LaRhGa4SiGe (P4mm)

LaRhGa4SiGe was modelled from LaRhAl4Si2 (P4/mmm; itself a constructed crystal) by replacing Al by Ga, then replacing 50% of the Si by Ge in an ordered pattern.

Structure relaxed by r2SCAN in our DFT code. Relaxed separately: the hybrid HSE06 (our DFT code), the machine-learned potential PET-OMat-S and the hybrid HISS (our DFT code).

Computing times, on virtual CPUs of a shared AMD EPYC server
Method | k-points | One run
r2SCAN (our DFT code) | 8×8×5 | 68 s on 1 CPU
r2SCAN (GPAW) | 8×8×5 | not given
SCAN (VASP) | 8×8×5 | not given
HSE06 (our DFT code) | 8×8×5 | 48 s on 8 CPUs
HISS (our DFT code) | 8×8×5 | 89 s on 6 CPUs
PET-OMat-S | n/a | 1 s on 1 CPU
PBEsol+DMFT (w2dynamics) | 8×8×4 | not given
One run is the wall time to compute the 8-atom cell from scratch, at fixed geometry with those k-points, plus any analysis of its bands, orbitals and charges, which differs between methods. DMFT's k-points and times are for primitive cells, which can have fewer atoms, and one run covers its bands and all the iterations of its loop.

HSE06 tends to make a metal's bands too wide and its moments too large, so a GGA is often nearer to measurement. HISS tends to make a metal's bands too wide and its moments too large, so a GGA is often nearer to measurement. HISS is a doubly range-separated hybrid on PBE, with exact exchange only at middle range. The density of states is a broadened average over interpolated bands, and can be 20% or more from the value at the Fermi level itself.

Property | r2SCAN | HSE06 | PET-OMat-S | HISS
Formation energy (eV/atom) | −0.544 | −0.596 | −0.502 | n/a
Volume per atom (Å³) | 18.63 | 18.62 | 19.18 | 18.37
Bulk modulus (GPa) | 97 | 97 | 81 | 103
Density of states within 0.4 eV of E_F (states/eV per atom) | 0.32 | 0.27 | n/a | 0.25
Shear modulus (GPa) | 36 | 38 | 35 | 39
Debye temperature from elasticity (K) | 286 | 294 | 283 | 297

It has no band gap in r2SCAN. It has none in HSE06 or HISS either. Dynamical mean-field theory (PBEsol+DMFT in w2dynamics; U = 4.5 eV and J = 0.67 eV on Rh d; no 4f states) describes the paramagnet at 600 K. Such results depend on U and J. The paramagnet is a Fermi liquid. It has a mass enhancement of 1.0 and no large unscreened d moment.

At 0 K, PBEsol in our DFT code finds no imaginary vibration at the zone centre.

The crystal is tetragonal, P4mm (No. 99), with a = 4.358 Å, c = 7.846 Å. Its sites are Ga 2c (0, 1/2, 0.337), 2c (0, 1/2, 0.672); Ge 1b (1/2, 1/2, 0.144); Si 1b (1/2, 1/2, 0.845); Rh 1a (0, 0, 0.500); La 1a (0, 0, 0.994).